Relaxed point defects in TaAsSi (Pnma)

Each is one defect in a periodic cell, named by the atoms that it adds and removes. Nearby atoms may have rearranged, and its site needn't be the most stable one. Unless it was free, the lattice is the bulk crystal's, which may come from another functional.

One interstitial H atom (As8HSi8Ta8), relaxed in r2SCAN with the lattice free:
25
Lattice="0.0065 -7.0256 -0.0051 -6.4211 -10.5323 -0.0036 -0.0043 10.532 -8.6255" pbc="T T T"
Si -5.661 -6.122 -8.331
Si -5.653 -2.638 -8.296
As -3.758 -0.866 -7.487
As -3.76 2.66 -7.482
Ta -1.655 0.881 -7.206
Ta -1.664 4.431 -7.185
Ta -4.851 -6.133 -5.798
Ta -4.864 -2.623 -5.766
As -0.54 -0.855 -5.494
As -0.547 2.649 -5.498
Si -2.452 -2.62 -4.656
Si -2.453 0.901 -4.664
Si -3.948 -7.89 -4.022
Si -3.955 -4.375 -4.017
As -5.863 -9.643 -3.171
As -5.831 -6.18 -3.236
Ta -1.553 -4.37 -2.89
Ta -1.566 -0.858 -2.893
H -0.175 -1.402 -1.662
Ta -4.759 -11.42 -1.463
Ta -4.763 -7.88 -1.466
As -2.666 -9.633 -1.183
As -2.649 -6.133 -1.181
Si -0.745 -4.368 -0.348
Si -0.772 -7.867 -0.224
